Relaxed structures from a DFT study of Hf on Mo's site beside a vacancy of Te in free-standing monolayer 2H-MoTe2

They can include metastable forms and reference structures, such as a clean host or a free molecule. Learned potentials proposed many of the starting structures, and made any amorphous part.

A slab (HfMo35Te71), relaxed in HSE06:
107
Lattice="21.0747 0 0 -10.5374 18.2512 0 0 0 20" pbc="T T F"
Te -8.706 17.203 8.027
Te 13.906 1.928 8.125
Te 1.826 5.162 8.14
Te -3.477 8.257 8.125
Te 17.415 1.824 8.204
Te 7.025 2.037 8.185
Te 10.496 2.018 8.229
Te 3.472 2.076 8.208
Te 12.363 5.043 8.216
Te 8.82 5.075 8.204
Te -1.632 5.224 8.217
Te 7.063 8.115 8.204
Te 10.583 8.09 8.224
Te 14.115 8.066 8.219
Te 0.036 8.211 8.213
Te 3.548 8.154 8.214
Te 5.28 11.145 8.208
Te 8.803 11.136 8.21
Te 12.315 11.125 8.208
Te -5.262 11.177 8.224
Te -1.744 11.221 8.204
Te 1.768 11.19 8.194
Te -7.025 14.189 8.209
Te -3.534 14.224 8.199
Te -0.03 14.207 8.21
Te 3.483 14.163 8.203
Te 7.013 14.154 8.223
Te 10.562 14.179 8.227
Te 5.128 17.146 8.181
Te -1.789 17.237 8.194
Te 1.681 17.191 8.2
Te 8.669 17.17 8.155
Te 16.003 4.957 8.314
Te 5.307 5.075 8.252
Te -5.296 17.286 8.258
Mo 7.053 0.042 10
Mo 3.428 0.066 10
Te -0.542 2.405 9.999
Mo 15.578 2.759 9.999
Mo 5.29 2.996 9.999
Mo 12.292 3.009 9.999
Mo 8.749 3.058 9.999
Mo 1.877 3.262 9.999
Mo 18.034 3.758 9.999
Mo 10.596 6.049 9.999
Mo 14.136 6.033 9.999
Mo 3.527 6.133 9.999
Mo 7.093 6.105 9.999
Mo 0.192 6.197 9.999
Mo -3.353 6.393 9.999
Mo -5.222 9.128 9.999
Mo 5.311 9.13 9.999
Mo 8.815 9.115 10
Mo 12.354 9.097 10
Mo -1.768 9.21 9.999
Mo 1.792 9.203 9.999
Mo 7.031 12.133 10
Mo 10.561 12.138 10
Mo -3.5 12.213 10
Mo 0.015 12.194 9.999
Mo 3.514 12.161 10
Mo 14.045 12.166 10
Mo -8.764 15.212 10
Mo -5.284 15.208 10
Mo -1.79 15.227 10
Mo 1.73 15.186 10
Mo 5.216 15.171 10
Mo 8.786 15.153 10
Mo 6.874 18.036 10
Hf 10.657 17.977 10
Mo -0.043 18.218 10
Mo 3.41 18.209 10
Te 16.003 4.957 11.685
Te 5.307 5.075 11.746
Te -5.296 17.286 11.742
Te 17.415 1.824 11.795
Te 7.025 2.038 11.814
Te 10.496 2.019 11.77
Te 3.472 2.077 11.791
Te 12.363 5.043 11.782
Te 8.82 5.075 11.795
Te -1.632 5.225 11.781
Te 7.063 8.115 11.795
Te 10.583 8.09 11.775
Te 14.115 8.065 11.78
Te 0.036 8.211 11.785
Te 3.548 8.153 11.785
Te 5.28 11.144 11.791
Te 8.803 11.135 11.79
Te 12.315 11.124 11.792
Te -5.261 11.176 11.775
Te -1.744 11.22 11.795
Te 1.768 11.19 11.805
Te -7.024 14.189 11.792
Te -3.534 14.224 11.8
Te -0.03 14.207 11.789
Te 3.483 14.163 11.797
Te 7.013 14.154 11.777
Te 10.562 14.178 11.773
Te 5.128 17.146 11.819
Te -1.789 17.238 11.805
Te 1.681 17.191 11.799
Te 8.669 17.171 11.845
Te 13.906 1.928 11.874
Te 1.825 5.162 11.858
Te -3.476 8.257 11.874
Te -8.706 17.203 11.973

A slab (HfMo35Te71, charge -1, net moment 1 μB), relaxed in HSE06:
107
Lattice="21.0747 0 0 -10.5374 18.2512 0 0 0 20" pbc="T T F"
Te 13.908 1.931 8.13
Te -3.49 8.269 8.128
Te -8.698 17.199 8.07
Te 8.654 17.16 8.122
Te 17.433 1.842 8.214
Te 7.027 2.034 8.189
Te 10.496 2.018 8.231
Te 3.496 2.057 8.189
Te 12.354 5.048 8.219
Te 1.795 5.149 8.168
Te 8.81 5.077 8.206
Te -1.649 5.253 8.216
Te 7.047 8.115 8.207
Te 10.57 8.1 8.231
Te 14.102 8.075 8.22
Te 0.021 8.238 8.192
Te 3.527 8.151 8.212
Te 5.265 11.144 8.215
Te 8.79 11.147 8.21
Te 12.303 11.138 8.206
Te -5.271 11.183 8.228
Te -1.752 11.224 8.204
Te 1.756 11.192 8.194
Te 6.977 14.146 8.2
Te -7.011 14.183 8.19
Te -3.527 14.219 8.195
Te -0.034 14.208 8.211
Te 3.468 14.162 8.2
Te 5.125 17.144 8.179
Te -1.788 17.236 8.192
Te 1.678 17.193 8.2
Te 15.988 4.966 8.319
Te 5.289 5.072 8.255
Te 10.543 14.214 8.272
Te -5.285 17.266 8.26
Mo 7.056 0.033 9.999
Mo 3.459 0.063 10
Te -0.542 2.406 10.005
Mo 15.58 2.768 10.001
Mo 5.288 2.99 9.999
Mo 12.286 3.012 10
Mo 8.749 3.059 10
Mo 1.902 3.201 10
Mo 18.032 3.78 10.002
Mo 14.123 6.045 10.001
Mo 3.514 6.139 10
Mo 7.079 6.103 10
Mo 10.584 6.054 10
Mo 0.14 6.268 10.001
Mo -3.373 6.409 10.002
Mo -5.235 9.137 10.001
Mo 5.289 9.124 10
Mo 8.794 9.124 10
Mo 12.347 9.112 10
Mo -1.773 9.218 10.001
Mo 1.773 9.205 10
Mo 7.017 12.143 10
Mo 10.552 12.132 10
Mo -3.502 12.216 10
Mo 0.005 12.194 10
Mo 3.493 12.163 10
Mo 14.036 12.178 10
Mo 5.202 15.144 10
Mo -8.694 15.221 10
Mo -5.275 15.183 10
Mo -1.791 15.227 10
Mo 1.723 15.188 10
Mo 8.683 15.161 10
Mo 6.844 18.044 10.001
Hf 10.562 17.954 10
Mo -0.048 18.214 10
Mo 3.395 18.212 10.001
Te 15.988 4.966 11.685
Te 5.29 5.071 11.745
Te 10.543 14.214 11.728
Te -5.285 17.266 11.739
Te 17.431 1.841 11.79
Te 7.027 2.034 11.81
Te 10.495 2.017 11.768
Te 3.497 2.056 11.811
Te 12.353 5.048 11.782
Te 1.796 5.149 11.833
Te 8.81 5.077 11.794
Te -1.649 5.255 11.788
Te 7.046 8.115 11.793
Te 10.57 8.1 11.769
Te 14.102 8.076 11.782
Te 0.022 8.239 11.809
Te 3.528 8.151 11.788
Te 5.265 11.143 11.784
Te 8.79 11.147 11.79
Te 12.303 11.138 11.795
Te -5.272 11.184 11.772
Te -1.752 11.225 11.797
Te 1.757 11.192 11.806
Te 6.977 14.146 11.801
Te -7.01 14.183 11.81
Te -3.527 14.22 11.804
Te -0.034 14.208 11.788
Te 3.468 14.161 11.8
Te 5.124 17.143 11.822
Te -1.788 17.236 11.807
Te 1.677 17.193 11.8
Te 13.907 1.931 11.871
Te -3.49 8.27 11.874
Te -8.698 17.199 11.93
Te 8.654 17.159 11.878

A slab (HfMo35Te71, charge +2), relaxed in rev-vdW-DF2:
107
Lattice="21.2289 0 0 -10.6145 18.3848 0 0 0 20" pbc="T T F"
Te -8.786 17.371 8.034
Te 14.024 1.954 8.098
Te 3.51 2.085 8.137
Te 1.796 5.175 8.087
Te -3.509 8.318 8.098
Te 8.711 17.299 8.089
Te 17.579 1.846 8.182
Te 10.577 2.045 8.192
Te 7.056 2.074 8.192
Te 5.333 5.122 8.179
Te 8.876 5.124 8.187
Te 12.451 5.085 8.196
Te -1.651 5.265 8.162
Te 14.215 8.127 8.195
Te 3.561 8.177 8.218
Te 7.108 8.178 8.182
Te 10.661 8.152 8.187
Te 0.014 8.265 8.171
Te 5.311 11.224 8.17
Te 8.863 11.214 8.19
Te 12.398 11.205 8.184
Te -5.313 11.258 8.19
Te -1.769 11.306 8.182
Te 1.769 11.256 8.182
Te -7.104 14.301 8.194
Te -3.575 14.33 8.184
Te -0.041 14.314 8.177
Te 3.498 14.263 8.184
Te 7.06 14.259 8.209
Te 10.62 14.281 8.181
Te 1.685 17.326 8.184
Te 5.162 17.28 8.159
Te -5.336 17.405 8.204
Te -1.815 17.376 8.177
Te 16.125 4.998 8.298
Mo 7.053 0.028 10
Mo 3.502 0.095 10
Te -0.43 2.419 10
Mo 15.713 2.78 10
Mo 12.383 3.031 10
Mo 5.264 3.103 10
Mo 8.829 3.087 10
Mo 1.996 3.29 10
Mo 18.193 3.791 9.999
Mo 3.539 6.081 10
Mo 7.089 6.138 10
Mo 10.666 6.113 10
Mo 14.244 6.08 10
Mo 0.191 6.245 10
Mo -3.357 6.444 10
Mo -5.26 9.201 10
Mo 1.766 9.226 10
Mo 5.345 9.206 10
Mo 8.887 9.169 10
Mo 12.433 9.163 10
Mo -1.778 9.267 10
Mo 3.543 12.233 10
Mo 7.069 12.21 10
Mo 10.635 12.244 10
Mo -3.551 12.294 10
Mo 0.001 12.289 10
Mo 14.143 12.251 10
Mo -5.347 15.348 10
Mo -1.806 15.341 10
Mo 1.725 15.294 10
Mo 5.248 15.289 10
Mo 8.87 15.283 10
Mo 12.345 15.34 10
Hf 10.637 17.999 10
Mo 6.939 18.168 10
Mo -0.056 18.38 10
Mo 3.441 18.355 10
Te 16.126 4.998 11.701
Te 17.58 1.847 11.817
Te 10.578 2.045 11.809
Te 7.056 2.074 11.808
Te 5.333 5.122 11.821
Te 8.876 5.124 11.814
Te 12.451 5.085 11.804
Te -1.651 5.264 11.838
Te 14.215 8.126 11.805
Te 3.561 8.177 11.782
Te 7.108 8.178 11.818
Te 10.661 8.152 11.814
Te 0.014 8.265 11.828
Te 5.311 11.224 11.83
Te 8.864 11.214 11.81
Te 12.398 11.205 11.816
Te -5.313 11.258 11.811
Te -1.769 11.305 11.818
Te 1.769 11.256 11.819
Te -7.104 14.301 11.806
Te -3.575 14.33 11.816
Te -0.041 14.314 11.823
Te 3.499 14.263 11.817
Te 7.06 14.259 11.791
Te 10.62 14.281 11.819
Te 1.685 17.326 11.817
Te 5.162 17.281 11.842
Te -5.336 17.405 11.797
Te -1.815 17.376 11.823
Te 14.024 1.954 11.902
Te 3.509 2.085 11.863
Te 1.795 5.175 11.913
Te -3.509 8.317 11.902
Te 8.711 17.299 11.911
Te -8.786 17.371 11.966

A slab (HfMo35Te71, charge +1, net moment 1 μB), relaxed in rev-vdW-DF2:
107
Lattice="21.2289 0 0 -10.6145 18.3848 0 0 0 20" pbc="T T F"
Te -8.786 17.36 8.02
Te 14.016 1.952 8.098
Te 1.806 5.173 8.119
Te -3.515 8.321 8.099
Te 8.728 17.308 8.109
Te 17.565 1.85 8.18
Te 10.575 2.04 8.2
Te 3.512 2.084 8.16
Te 7.069 2.064 8.175
Te 5.331 5.119 8.208
Te 8.874 5.118 8.184
Te 12.445 5.085 8.194
Te -1.663 5.268 8.17
Te 14.208 8.131 8.196
Te 3.562 8.195 8.196
Te 7.102 8.177 8.184
Te 10.652 8.154 8.196
Te 0.017 8.266 8.18
Te 5.31 11.227 8.178
Te 8.859 11.22 8.187
Te 12.394 11.212 8.185
Te -5.315 11.263 8.196
Te -1.768 11.303 8.182
Te 1.771 11.26 8.181
Te -7.097 14.303 8.19
Te -3.571 14.33 8.182
Te -0.037 14.311 8.183
Te 3.503 14.267 8.182
Te 7.061 14.263 8.206
Te 10.623 14.288 8.193
Te 1.689 17.323 8.181
Te 5.167 17.283 8.163
Te -5.337 17.409 8.219
Te -1.81 17.37 8.175
Te 16.11 5.001 8.3
Mo 7.076 0.036 10
Mo 3.474 0.078 10
Te -0.503 2.412 10.002
Mo 15.699 2.781 10.001
Mo 12.382 3.033 10
Mo 5.303 3.055 10
Mo 8.821 3.083 10
Mo 1.935 3.252 10
Mo 18.173 3.795 10.001
Mo 3.538 6.145 10
Mo 7.113 6.144 10
Mo 10.662 6.104 10
Mo 14.231 6.084 10
Mo 0.162 6.246 10
Mo -3.379 6.447 10
Mo -5.267 9.204 10
Mo 1.784 9.236 10
Mo 5.334 9.202 10
Mo 8.875 9.182 10
Mo 12.432 9.169 10
Mo -1.785 9.27 10
Mo 3.539 12.243 10
Mo 7.072 12.219 10
Mo 10.628 12.241 10
Mo -3.544 12.298 10
Mo 0.002 12.284 10
Mo 14.139 12.26 10
Mo -5.34 15.336 10
Mo -1.805 15.34 10
Mo 1.733 15.295 10
Mo 5.251 15.287 10
Mo 8.856 15.287 10
Mo 12.366 15.341 10
Hf 10.681 18.056 10
Mo 6.942 18.178 10
Mo -0.05 18.367 10
Mo 3.436 18.354 10
Te 16.11 5.001 11.701
Te 17.564 1.85 11.821
Te 10.575 2.04 11.8
Te 3.512 2.084 11.84
Te 7.068 2.064 11.825
Te 5.331 5.119 11.792
Te 8.874 5.118 11.816
Te 12.444 5.085 11.806
Te -1.663 5.269 11.831
Te 14.208 8.131 11.804
Te 3.562 8.195 11.804
Te 7.102 8.177 11.816
Te 10.652 8.154 11.804
Te 0.017 8.266 11.82
Te 5.31 11.227 11.822
Te 8.859 11.22 11.813
Te 12.394 11.212 11.815
Te -5.315 11.263 11.804
Te -1.768 11.303 11.818
Te 1.771 11.26 11.82
Te -7.097 14.303 11.81
Te -3.571 14.33 11.819
Te -0.037 14.311 11.818
Te 3.502 14.267 11.819
Te 7.061 14.263 11.795
Te 10.623 14.288 11.807
Te 1.689 17.322 11.819
Te 5.167 17.283 11.838
Te -5.337 17.409 11.781
Te -1.81 17.37 11.825
Te 14.015 1.952 11.902
Te 1.806 5.173 11.882
Te -3.515 8.321 11.901
Te 8.729 17.307 11.891
Te -8.786 17.36 11.98

A slab (HfMo35Te71), relaxed in rev-vdW-DF2:
107
Lattice="21.2289 0 0 -10.6145 18.3848 0 0 0 20" pbc="T T F"
Te -8.783 17.345 8.013
Te 14.012 1.953 8.102
Te 1.813 5.18 8.13
Te -3.516 8.318 8.102
Te 8.745 17.305 8.131
Te 17.558 1.855 8.177
Te 10.572 2.037 8.21
Te 3.496 2.087 8.176
Te 7.07 2.055 8.164
Te 5.327 5.113 8.229
Te 8.871 5.114 8.183
Te 12.44 5.085 8.194
Te -1.663 5.26 8.18
Te 14.205 8.133 8.197
Te 3.559 8.207 8.189
Te 7.099 8.175 8.184
Te 10.647 8.155 8.206
Te 0.021 8.268 8.191
Te 5.307 11.228 8.189
Te 8.856 11.223 8.187
Te 12.393 11.214 8.186
Te -5.311 11.262 8.204
Te -1.765 11.302 8.182
Te 1.771 11.269 8.175
Te -7.085 14.297 8.184
Te -3.565 14.329 8.178
Te -0.034 14.313 8.189
Te 3.505 14.273 8.181
Te 7.056 14.26 8.196
Te 10.628 14.294 8.214
Te 1.694 17.323 8.18
Te 5.177 17.286 8.174
Te -5.342 17.41 8.236
Te -1.806 17.367 8.174
Te 16.099 5.005 8.306
Mo 7.093 0.043 10.001
Mo 3.446 0.073 10
Te -0.561 2.41 10.001
Mo 15.693 2.782 10.004
Mo 5.317 3.02 10
Mo 12.381 3.036 10.003
Mo 8.808 3.081 10.001
Mo 1.886 3.246 9.999
Mo 18.161 3.796 10.003
Mo 7.126 6.148 10.001
Mo 10.659 6.096 10.002
Mo 14.219 6.087 10.003
Mo 0.152 6.24 10.001
Mo 3.533 6.175 10
Mo -3.386 6.447 10.003
Mo -5.27 9.198 10.002
Mo 5.332 9.194 10.001
Mo 8.863 9.187 10.001
Mo 12.435 9.173 10.002
Mo -1.79 9.274 10.002
Mo 1.793 9.259 10.001
Mo 7.074 12.227 10.001
Mo 10.626 12.229 10.001
Mo -3.533 12.302 10.001
Mo 0.006 12.283 10.001
Mo 3.529 12.253 10.001
Mo 14.137 12.263 10.001
Mo -8.824 15.34 10.001
Mo -5.331 15.318 10.001
Mo -1.806 15.34 10.001
Mo 1.74 15.301 10.002
Mo 5.256 15.279 10.002
Mo 8.824 15.279 10.001
Hf 10.718 18.11 10
Mo 6.949 18.198 10.003
Mo -0.045 18.356 10.002
Mo 3.434 18.356 10.003
Te 16.099 5.006 11.7
Te 17.559 1.855 11.83
Te 10.571 2.037 11.794
Te 3.495 2.087 11.823
Te 7.069 2.056 11.837
Te 5.327 5.112 11.771
Te 8.87 5.114 11.819
Te 12.439 5.085 11.811
Te -1.662 5.261 11.824
Te 14.204 8.133 11.808
Te 3.559 8.206 11.812
Te 7.098 8.175 11.818
Te 10.647 8.155 11.797
Te 0.022 8.268 11.81
Te 5.307 11.227 11.813
Te 8.856 11.223 11.815
Te 12.393 11.215 11.817
Te -5.311 11.263 11.799
Te -1.765 11.302 11.82
Te 1.771 11.268 11.827
Te -7.085 14.298 11.818
Te -3.565 14.329 11.823
Te -0.034 14.313 11.813
Te 3.504 14.272 11.822
Te 7.056 14.26 11.807
Te 10.628 14.294 11.788
Te 1.693 17.323 11.824
Te 5.177 17.285 11.832
Te -5.343 17.411 11.764
Te -1.808 17.367 11.828
Te 14.011 1.952 11.905
Te 1.813 5.179 11.87
Te -3.515 8.319 11.903
Te 8.746 17.305 11.872
Te -8.783 17.346 11.987

A slab (HfMo35Te71, charge -1, net moment 1 μB), relaxed in rev-vdW-DF2:
107
Lattice="21.2289 0 0 -10.6145 18.3848 0 0 0 20" pbc="T T F"
Te -0.001 2.128 7.972
Te 3.512 2.071 8.32
Te 17.716 2.071 8.32
Te -1.788 5.107 8.271
Te 1.787 5.107 8.271
Te 0 8.191 8.328
Te -8.819 17.335 8.327
Te 8.819 17.336 8.326
Te 7.07 2.049 8.381
Te 10.614 2.048 8.403
Te 14.158 2.048 8.381
Te 5.313 5.11 8.365
Te 8.846 5.106 8.401
Te 12.382 5.107 8.401
Te 15.916 5.11 8.365
Te -3.545 8.173 8.357
Te 3.545 8.173 8.357
Te 7.08 8.17 8.394
Te 10.614 8.171 8.413
Te 14.149 8.17 8.393
Te -5.308 11.23 8.393
Te -1.771 11.244 8.363
Te 1.771 11.244 8.364
Te 5.308 11.231 8.393
Te 8.846 11.237 8.401
Te 12.382 11.237 8.401
Te -7.055 14.276 8.354
Te -3.535 14.302 8.381
Te 0 14.305 8.378
Te 3.536 14.303 8.381
Te 7.055 14.277 8.355
Te 10.614 14.319 8.415
Te -5.292 17.365 8.361
Te -1.762 17.368 8.374
Te 1.763 17.369 8.375
Te 5.292 17.366 8.362
Mo -1.601 3.049 10.007
Mo 1.6 3.049 10.006
Mo 3.548 0.036 10.128
Mo 17.682 0.037 10.129
Hf 0 0.295 10.107
Mo -3.518 6.115 10.147
Mo 0 6.099 10.077
Mo 3.517 6.115 10.147
Mo 14.145 -0.002 10.182
Mo 5.27 3.072 10.162
Mo 8.831 3.063 10.205
Mo 12.398 3.063 10.204
Mo 15.957 3.072 10.162
Mo 7.066 6.127 10.199
Mo 10.614 6.124 10.215
Mo 14.162 6.127 10.198
Mo -5.297 9.178 10.192
Mo -1.768 9.189 10.157
Mo 1.768 9.188 10.157
Mo 5.297 9.178 10.193
Mo 8.836 9.196 10.213
Mo 12.393 9.196 10.212
Mo -7.073 12.266 10.202
Mo -3.528 12.256 10.187
Mo 0 12.252 10.177
Mo 3.528 12.257 10.187
Mo 7.073 12.266 10.202
Mo 10.614 12.255 10.209
Mo -8.769 15.294 10.186
Mo -5.318 15.317 10.182
Mo -1.767 15.329 10.187
Mo 1.768 15.329 10.187
Mo 5.318 15.317 10.183
Mo 8.769 15.295 10.187
Mo -3.53 18.382 10.181
Mo 0 18.378 10.197
Te 3.351 2.076 11.893
Te 17.875 2.077 11.893
Te -1.687 5.005 11.901
Te 1.686 5.004 11.9
Te 0 8.114 11.931
Te 7.023 2.044 11.99
Te 10.614 2.041 12.004
Te 14.204 2.044 11.99
Te 5.264 5.096 11.982
Te 8.83 5.101 12.015
Te 12.398 5.102 12.015
Te 15.964 5.096 11.981
Te -3.506 8.135 11.976
Te 3.506 8.136 11.977
Te 7.059 8.164 12.013
Te 10.614 8.172 12.017
Te 14.17 8.164 12.013
Te -5.293 11.226 11.996
Te -1.761 11.217 11.985
Te 1.761 11.217 11.984
Te 5.293 11.227 11.996
Te 8.84 11.244 12.019
Te 12.39 11.245 12.018
Te -7.052 14.299 12.027
Te -3.539 14.306 11.99
Te 0 14.295 11.989
Te 3.539 14.306 11.991
Te 7.052 14.3 12.028
Te 10.614 14.342 11.973
Te -8.838 17.41 11.967
Te -5.334 17.393 11.967
Te -1.776 17.367 12.003
Te 1.776 17.367 12.003
Te 5.334 17.394 11.967
Te 8.839 17.411 11.969

A slab (HfMo35Te71, charge -2), relaxed in rev-vdW-DF2:
107
Lattice="21.2289 0 0 -10.6145 18.3848 0 0 0 20" pbc="T T F"
Te -0.001 2.139 7.985
Te 3.503 2.065 8.316
Te 17.726 2.065 8.317
Te -1.788 5.12 8.259
Te 1.788 5.12 8.259
Te 0 8.199 8.32
Te -8.82 17.324 8.278
Te 8.82 17.325 8.279
Te -5.293 17.361 8.344
Te 5.294 17.362 8.346
Te 7.067 2.048 8.374
Te 10.614 2.047 8.396
Te 14.162 2.048 8.374
Te 5.307 5.11 8.358
Te 8.843 5.107 8.4
Te 12.385 5.107 8.4
Te 15.921 5.11 8.358
Te -3.543 8.178 8.354
Te 3.543 8.177 8.354
Te 7.076 8.172 8.393
Te 10.614 8.171 8.404
Te 14.153 8.172 8.393
Te -5.302 11.232 8.381
Te -1.77 11.247 8.362
Te 1.771 11.247 8.362
Te 5.302 11.232 8.381
Te 8.842 11.236 8.397
Te 12.386 11.236 8.397
Te -7.063 14.283 8.363
Te -3.534 14.3 8.374
Te 0.001 14.305 8.372
Te 3.535 14.301 8.375
Te 7.064 14.283 8.365
Te 10.614 14.301 8.382
Te -1.764 17.367 8.374
Te 1.766 17.367 8.375
Mo -1.595 3.076 9.993
Mo 1.594 3.075 9.992
Mo 3.544 0.013 10.111
Mo 17.687 0.014 10.112
Hf 0 0.217 10.062
Mo -3.515 6.121 10.142
Mo 0 6.111 10.069
Mo 3.514 6.12 10.142
Mo 5.269 3.073 10.152
Mo 8.831 3.059 10.199
Mo 12.398 3.059 10.199
Mo 15.96 3.073 10.152
Mo 7.059 6.126 10.194
Mo 10.614 6.127 10.21
Mo 14.17 6.126 10.193
Mo -5.291 9.187 10.188
Mo -1.765 9.192 10.154
Mo 1.765 9.191 10.154
Mo 5.29 9.188 10.189
Mo 8.839 9.192 10.207
Mo 12.389 9.192 10.207
Mo -7.057 12.256 10.193
Mo -3.53 12.256 10.183
Mo 0 12.257 10.174
Mo 3.531 12.256 10.183
Mo 7.058 12.256 10.194
Mo 10.614 12.259 10.197
Mo -8.818 15.299 10.163
Mo -5.305 15.325 10.173
Mo -1.766 15.322 10.183
Mo 1.767 15.322 10.183
Mo 5.306 15.326 10.174
Mo 8.819 15.3 10.164
Mo -3.54 18.382 10.173
Mo 0 18.381 10.192
Mo 3.541 18.383 10.174
Te 3.339 2.066 11.867
Te 17.89 2.067 11.868
Te -1.684 5.013 11.897
Te 1.683 5.011 11.896
Te 0 8.118 11.929
Te 7.017 2.042 11.981
Te 10.614 2.04 12
Te 14.212 2.043 11.981
Te 5.258 5.092 11.975
Te 8.827 5.101 12.006
Te 12.401 5.101 12.006
Te 15.97 5.093 11.975
Te -3.505 8.139 11.972
Te 3.505 8.139 11.972
Te 7.056 8.167 12.004
Te 10.614 8.173 12.015
Te 14.172 8.167 12.004
Te -5.291 11.231 11.998
Te -1.761 11.22 11.979
Te 1.761 11.22 11.979
Te 5.291 11.231 11.998
Te 8.839 11.249 12.005
Te 12.39 11.249 12.005
Te -7.073 14.314 11.993
Te -3.543 14.307 11.986
Te 0 14.297 11.989
Te 3.543 14.307 11.987
Te 7.074 14.314 11.993
Te 10.615 14.335 11.974
Te -8.849 17.41 11.961
Te -5.344 17.393 11.961
Te -1.781 17.367 11.991
Te 1.782 17.367 11.992
Te 5.345 17.394 11.962
Te 8.85 17.411 11.963
